Relaxed structures from a DFT study of one S atom on free-standing pristine hexagonal bilayer SiO2

They can include metastable forms, forms that only their symmetry keeps from distorting, and reference structures, such as a clean host or a free molecule. Many lattices were held, and may come from another functional. Learned potentials proposed many of the starting structures, and made any amorphous part.

A sheet (56 O, 1 S and 28 Si atoms), relaxed in r2SCAN+rVV10:
85
Lattice="13.1536 4.5565 0 -10.5229 9.1131 0 0 0 18" pbc="T T F"
O 1.289 2.239 5.913
O -1.341 2.318 5.91
O 3.92 2.318 5.914
O -5.218 4.559 5.91
O 0.045 4.557 5.914
O 5.307 4.554 5.915
O 10.566 4.556 5.946
O -6.6 6.798 5.908
O -1.337 6.794 5.913
O 3.924 6.794 5.912
O 9.18 6.796 5.909
O -3.968 6.876 5.912
O 1.292 6.877 5.913
O 6.552 6.875 5.912
O -7.852 9.115 5.909
O -2.581 9.112 5.911
O 2.678 9.115 5.95
O -3.971 11.35 5.912
O -1.339 11.434 5.95
O 1.291 11.352 5.928
O 3.922 11.43 5.946
Si 2.627 1.52 6.448
Si -0.004 3.038 6.448
Si 5.259 3.035 6.449
Si -5.262 6.078 6.445
Si 0.001 6.075 6.449
Si 5.261 6.073 6.448
Si -2.629 7.593 6.447
Si 7.889 7.597 6.446
Si 10.519 6.085 6.453
Si -7.886 7.6 6.453
Si 2.632 7.586 6.456
Si -2.638 10.626 6.456
Si 2.626 10.635 6.473
Si 0.003 12.149 6.473
O 2.626 1.519 8.061
O -0.009 3.035 8.061
O 5.261 3.032 8.062
O -5.263 6.078 8.058
O 0.004 6.076 8.062
O 5.262 6.073 8.061
O 10.515 6.103 8.065
O -7.869 7.609 8.064
O -2.628 7.593 8.06
O 2.635 7.568 8.068
O 7.888 7.598 8.059
O -2.655 10.615 8.067
O 2.595 10.656 8.092
O 0.036 12.131 8.092
Si 2.621 1.526 9.675
Si -0.007 3.038 9.675
Si 5.255 3.032 9.675
Si -5.257 6.078 9.671
Si 0 6.072 9.675
Si 5.268 6.067 9.674
Si 10.512 6.105 9.677
Si -7.866 7.612 9.676
Si -2.626 7.583 9.674
Si 2.634 7.564 9.68
Si 7.882 7.605 9.672
Si -2.657 10.61 9.679
Si 2.689 10.596 9.696
Si -0.063 12.181 9.696
O -1.275 2.203 10.212
O 3.976 2.213 10.208
O 6.603 2.335 10.215
O 1.352 2.36 10.205
O -0.099 4.555 10.206
O 5.188 4.55 10.207
O 10.392 4.582 10.194
O -3.883 6.727 10.202
O 1.363 6.739 10.215
O 6.624 6.753 10.205
O -6.503 6.945 10.21
O -1.262 6.918 10.206
O 3.994 6.892 10.215
O 9.249 6.946 10.211
O -7.986 9.122 10.211
O -2.735 9.096 10.214
O 2.55 9.089 10.199
O 7.771 9.121 10.203
O -1.295 11.301 10.198
O 4.032 11.3 10.194
O 1.368 11.484 10.214
S 1.385 11.513 12.092

A sheet (56 O, 1 S and 28 Si atoms, net moment 2 μB), relaxed in r2SCAN+rVV10:
85
Lattice="13.1536 4.5565 0 -10.5229 9.1131 0 0 0 18" pbc="T T F"
O 1.28 2.225 5.728
O -1.35 2.338 5.729
O 3.911 2.34 5.727
O -5.199 4.56 5.727
O 0.062 4.56 5.728
O 5.325 4.561 5.727
O 10.586 4.56 5.728
O -6.613 6.781 5.726
O -1.351 6.782 5.728
O 3.91 6.781 5.727
O 9.173 6.782 5.728
O -3.982 6.895 5.727
O 1.279 6.896 5.727
O 6.541 6.896 5.727
O -7.828 9.117 5.725
O -2.57 9.117 5.727
O 2.694 9.117 5.727
O -3.981 11.34 5.727
O 1.279 11.338 5.723
O -1.351 11.451 5.727
O 3.911 11.452 5.726
Si 2.629 1.523 6.261
Si -0.002 3.042 6.263
Si 5.259 3.043 6.261
Si -5.265 6.079 6.261
Si -0.003 6.079 6.262
Si 5.258 6.08 6.261
Si 10.52 6.079 6.263
Si -7.895 7.599 6.259
Si -2.634 7.598 6.262
Si 2.628 7.598 6.261
Si 7.89 7.598 6.262
Si -2.634 10.636 6.261
Si 2.627 10.636 6.259
Si -0.003 12.154 6.26
O 2.63 1.519 7.874
O 0 3.041 7.876
O 5.26 3.042 7.874
O -5.266 6.079 7.874
O -0.003 6.08 7.875
O 5.258 6.08 7.874
O 10.519 6.077 7.875
O -7.895 7.6 7.872
O -2.634 7.597 7.874
O 2.628 7.599 7.874
O 7.889 7.598 7.874
O -2.634 10.635 7.874
O 2.626 10.638 7.872
O 0 12.149 7.873
Si 2.629 1.524 9.486
Si -0.002 3.041 9.489
Si 5.261 3.042 9.487
Si -5.265 6.077 9.486
Si -0.003 6.079 9.488
Si 5.258 6.079 9.487
Si 10.52 6.079 9.488
Si -7.893 7.599 9.484
Si -2.635 7.596 9.487
Si 2.628 7.598 9.487
Si 7.889 7.597 9.487
Si -2.633 10.634 9.486
Si 2.627 10.636 9.484
Si -0.004 12.154 9.485
O -1.324 2.292 10.019
O 1.317 2.286 10.022
O 3.945 2.283 10.022
O 6.575 2.281 10.022
O -5.262 4.559 10.023
O 0.003 4.561 10.024
O 5.262 4.56 10.022
O 10.511 4.559 10.02
O -6.583 6.833 10.021
O -3.952 6.841 10.022
O -1.321 6.834 10.023
O 1.309 6.844 10.022
O 3.941 6.835 10.022
O 6.572 6.841 10.022
O 9.202 6.836 10.023
O -7.888 9.117 10.025
O -2.633 9.115 10.022
O 2.634 9.118 10.021
O -1.317 11.391 10.022
O 1.312 11.394 10.025
O 3.94 11.401 10.019
S 2.772 13.371 12.277

A sheet (56 O, 1 S and 28 Si atoms, net moment 2 μB), relaxed in r2SCAN+rVV10:
85
Lattice="13.1536 4.5565 0 -10.5229 9.1131 0 0 0 18" pbc="T T F"
O 1.293 2.246 5.268
O -1.338 2.311 5.277
O 3.925 2.309 5.272
O -5.231 4.557 5.271
O 0.033 4.556 5.27
O 5.294 4.556 5.271
O 10.555 4.557 5.268
O -6.599 6.804 5.271
O -1.339 6.802 5.269
O 3.923 6.802 5.271
O 9.184 6.804 5.268
O -3.969 6.867 5.271
O 1.292 6.867 5.27
O 6.553 6.867 5.271
O -7.86 9.114 5.271
O -2.596 9.113 5.271
O 2.663 9.113 5.271
O -3.967 11.359 5.271
O -1.336 11.423 5.271
O 1.294 11.36 5.271
O 3.925 11.423 5.271
Si 2.627 1.519 5.806
Si -0.002 3.038 5.807
Si 5.259 3.037 5.806
Si -5.266 6.076 5.806
Si -0.005 6.075 5.804
Si 5.257 6.075 5.806
Si 10.516 6.075 5.806
Si -7.896 7.595 5.807
Si -2.634 7.594 5.806
Si 2.626 7.594 5.806
Si 7.887 7.595 5.806
Si -2.633 10.631 5.806
Si 2.627 10.632 5.806
Si -0.003 12.152 5.806
O 2.626 1.52 7.419
O 0.008 3.041 7.42
O 5.26 3.037 7.419
O -5.265 6.076 7.419
O -0.004 6.077 7.418
O 5.257 6.074 7.419
O 10.508 6.07 7.417
O -7.895 7.596 7.419
O -2.633 7.593 7.419
O 2.627 7.594 7.418
O 7.888 7.595 7.418
O -2.633 10.631 7.419
O 2.629 10.632 7.419
O -0.002 12.152 7.418
Si 2.631 1.519 9.031
Si -0.002 3.037 9.033
Si 5.262 3.037 9.032
Si -5.264 6.075 9.031
Si -0.003 6.077 9.03
Si 5.259 6.075 9.031
Si 10.517 6.073 9.03
Si -7.894 7.595 9.032
Si -2.633 7.593 9.031
Si 2.628 7.595 9.031
Si 7.889 7.594 9.031
Si -2.631 10.631 9.031
Si 2.629 10.632 9.031
Si -0.001 12.151 9.031
O -1.301 2.245 9.551
O 3.963 2.248 9.567
O 1.334 2.312 9.572
O 6.593 2.307 9.567
O -0.033 4.558 9.568
O 5.227 4.556 9.567
O 10.486 4.555 9.568
O -3.932 6.806 9.567
O 1.328 6.808 9.566
O 6.589 6.808 9.566
O -6.562 6.865 9.567
O -1.302 6.862 9.567
O 3.959 6.861 9.566
O 9.22 6.863 9.567
O -7.928 9.114 9.568
O -2.665 9.112 9.567
O 2.598 9.113 9.567
O 7.856 9.113 9.566
O -1.299 11.36 9.566
O 1.331 11.42 9.566
O 3.961 11.363 9.567
S 0.157 3.058 12.732

A sheet (56 O, 1 S and 28 Si atoms), relaxed in r2SCAN+rVV10:
85
Lattice="13.1536 4.5565 0 -10.5229 9.1131 0 0 0 18" pbc="T T F"
O 2.639 9.096 6.776
O -1.346 11.397 6.782
O 1.29 2.222 6.92
O -1.346 2.297 6.91
O 3.919 2.307 6.925
O 0.032 4.525 6.918
O -5.235 4.551 6.878
O 5.289 4.553 6.891
O 10.536 4.563 6.861
O -6.586 6.799 6.87
O -1.334 6.781 6.883
O 1.286 6.841 6.874
O 3.911 6.799 6.881
O 9.17 6.801 6.876
O -3.957 6.852 6.875
O 6.54 6.864 6.883
O -7.849 9.106 6.909
O -2.598 9.099 6.876
O -3.973 11.35 6.892
O 1.291 11.356 6.928
O 3.943 11.415 6.856
Si 5.26 3.036 7.435
Si -5.258 6.069 7.413
Si -0.005 6.052 7.425
Si 5.244 6.074 7.42
Si 10.499 6.074 7.428
Si -7.882 7.581 7.424
Si -2.627 7.581 7.414
Si 2.61 7.6 7.387
Si 7.875 7.591 7.418
Si -2.625 10.623 7.394
Si 2.649 10.604 7.355
Si -0.04 12.151 7.36
Si 2.627 1.505 7.458
Si -0.009 3.007 7.457
O 5.285 3.051 9.047
O -5.238 6.073 9.026
O 0 6.062 9.037
O 5.227 6.084 9.032
O 10.449 6.104 9.04
O -7.835 7.552 9.035
O -2.616 7.593 9.027
O 2.592 7.641 9.007
O 7.86 7.596 9.03
O 2.74 10.427 8.957
O -2.593 10.633 9.014
O -0.235 12.136 8.962
O 2.625 1.496 9.072
O -0.01 2.985 9.071
S 2.384 13.244 9.944
Si 2.755 10.621 10.533
Si -0.078 12.244 10.539
Si -5.238 6.079 10.639
Si 0.006 6.06 10.649
Si 5.225 6.109 10.644
Si -7.847 7.589 10.647
Si -2.614 7.59 10.639
Si 2.585 7.646 10.621
Si 7.862 7.609 10.644
Si -2.585 10.628 10.628
Si 2.649 1.502 10.688
Si -0.007 3.007 10.687
Si 5.288 3.06 10.658
Si 10.486 6.105 10.652
O 1.55 11.8 10.862
O 3.969 7.001 11.15
O 4.021 2.207 11.189
O -1.337 2.261 11.224
O 1.359 2.321 11.221
O 6.696 2.415 11.158
O -0.051 4.544 11.188
O 5.143 4.585 11.183
O 10.246 4.581 11.189
O -3.867 6.736 11.175
O 1.357 6.768 11.174
O 6.586 6.782 11.18
O -6.473 6.944 11.187
O -1.257 6.909 11.18
O 9.219 6.945 11.192
O -7.892 9.094 11.224
O -2.719 9.115 11.166
O 7.78 9.125 11.176
O 2.389 9.181 11.164
O -1.15 11.216 11.169
O 4.114 11.166 11.185

A sheet (56 O, 1 S and 28 Si atoms), relaxed in r2SCAN+rVV10:
85
Lattice="13.1536 4.5565 0 -10.5229 9.1131 0 0 0 18" pbc="T T F"
O 1.31 2.272 6.843
O 6.614 2.3 6.803
O -0.001 4.54 6.835
O 10.459 4.587 6.786
O -1.33 6.804 6.848
O -6.582 6.852 6.836
O 9.175 6.86 6.818
O -7.925 9.1 6.844
O -2.528 9.134 6.804
O 2.63 9.072 6.815
O 1.3 11.319 6.789
O -1.356 2.309 6.886
O 3.961 2.25 6.879
O 5.283 4.548 6.851
O -5.247 4.594 6.854
O 1.298 6.818 6.855
O 3.927 6.79 6.851
O -3.957 6.908 6.864
O 6.552 6.873 6.856
O 3.952 11.326 6.885
O -1.279 11.436 7.276
Si 2.618 1.504 7.386
Si -0.006 3.027 7.391
Si 5.283 3.028 7.384
Si -0.012 6.05 7.387
Si -5.262 6.115 7.387
Si 5.261 6.069 7.388
Si 10.478 6.102 7.391
Si -7.908 7.584 7.391
Si -2.608 7.619 7.383
Si 2.621 7.565 7.385
Si 7.876 7.629 7.385
Si -2.662 10.61 7.434
Si 2.624 10.578 7.391
Si 0.11 12.22 7.36
O 2.601 1.497 9
O 5.311 3.027 9
O 0.022 3.068 9
O -0.02 6.049 9
O -5.259 6.114 9
O 5.266 6.059 9
O 10.315 6.094 9
O -7.857 7.584 8.999
O -2.594 7.642 9
O 2.628 7.564 9
O 7.872 7.632 9
O -2.947 10.444 9
O 2.535 10.439 9
O 0.526 12.459 9
S 2.155 13.391 9
Si 2.618 1.504 10.614
Si -0.006 3.026 10.608
Si 5.283 3.027 10.616
Si -0.012 6.05 10.613
Si -5.262 6.115 10.612
Si 5.26 6.069 10.612
Si 10.477 6.102 10.609
Si -7.907 7.584 10.608
Si -2.608 7.618 10.616
Si 2.62 7.565 10.614
Si 7.876 7.629 10.615
Si -2.662 10.61 10.566
Si 2.624 10.578 10.609
Si 0.11 12.22 10.639
O -1.279 11.438 10.723
O -1.357 2.31 11.113
O 3.96 2.252 11.121
O 5.286 4.548 11.148
O -5.245 4.594 11.146
O 1.296 6.821 11.145
O 3.925 6.787 11.149
O -3.959 6.912 11.136
O 6.55 6.877 11.143
O 3.951 11.328 11.114
O 1.309 2.271 11.157
O 6.613 2.298 11.197
O 0.002 4.539 11.165
O 10.461 4.587 11.214
O -1.332 6.8 11.151
O -6.583 6.85 11.163
O 9.173 6.858 11.182
O -7.923 9.1 11.155
O -2.524 9.133 11.194
O 2.631 9.072 11.185
O 1.299 11.318 11.21

A sheet (56 O, 1 S and 28 Si atoms, net moment 2 μB), relaxed in r2SCAN+rVV10:
85
Lattice="13.1536 4.5565 0 -10.5229 9.1131 0 0 0 18" pbc="T T F"
O -1.328 2.296 6.846
O 1.319 2.29 6.845
O 10.511 4.555 6.844
O -7.873 9.115 6.847
O 1.305 11.373 6.847
O 3.953 11.382 6.845
O 3.944 2.286 6.853
O -5.259 4.556 6.851
O 0.001 4.559 6.852
O 5.268 4.557 6.851
O -6.576 6.834 6.854
O -3.948 6.836 6.851
O -1.319 6.834 6.852
O 1.311 6.84 6.851
O 3.941 6.828 6.852
O 6.57 6.842 6.852
O 9.201 6.831 6.852
O -2.63 9.112 6.851
O 2.637 9.111 6.852
O -3.949 11.387 6.851
O -1.321 11.394 6.853
Si 2.629 1.522 7.382
Si -0.003 3.038 7.381
Si 5.263 3.039 7.388
Si -5.261 6.074 7.388
Si -0.002 6.077 7.387
Si 5.26 6.075 7.388
Si 10.521 6.074 7.381
Si -7.893 7.596 7.382
Si -2.633 7.594 7.388
Si 2.629 7.593 7.388
Si 7.889 7.595 7.388
Si -2.633 10.63 7.388
Si 2.632 10.632 7.382
Si -0.001 12.15 7.382
S 0.001 0 9.005
O 2.633 1.523 9
O -0.002 3.042 8.999
O 5.265 3.039 9
O -5.26 6.074 9.001
O -0.003 6.077 9
O 5.26 6.074 9.001
O 10.519 6.075 8.999
O -7.894 7.595 9.001
O -2.634 7.596 9.001
O 2.63 7.592 9
O 7.889 7.596 9
O -2.632 10.629 9.001
O 2.633 10.629 9
O -0.005 12.149 8.999
Si 2.629 1.522 10.617
Si -0.002 3.038 10.616
Si 5.263 3.039 10.613
Si -5.261 6.075 10.613
Si -0.002 6.077 10.613
Si 5.261 6.075 10.614
Si 10.521 6.074 10.617
Si -7.893 7.597 10.619
Si -2.633 7.594 10.614
Si 2.63 7.592 10.613
Si 7.889 7.595 10.613
Si -2.633 10.63 10.614
Si 2.632 10.632 10.617
Si 0 12.15 10.617
O 3.945 2.284 11.147
O -0.003 4.559 11.147
O -6.576 6.836 11.148
O -1.316 6.836 11.149
O 1.314 6.835 11.15
O 6.574 6.837 11.15
O 9.204 6.833 11.146
O 2.633 9.111 11.147
O -1.317 11.39 11.148
O -1.325 2.292 11.153
O 1.321 2.293 11.154
O -5.263 4.556 11.15
O 5.265 4.557 11.151
O 10.507 4.556 11.154
O -3.946 6.833 11.15
O 3.944 6.83 11.15
O -7.876 9.116 11.154
O -2.633 9.112 11.151
O -3.948 11.389 11.151
O 1.307 11.376 11.153
O 3.954 11.379 11.156
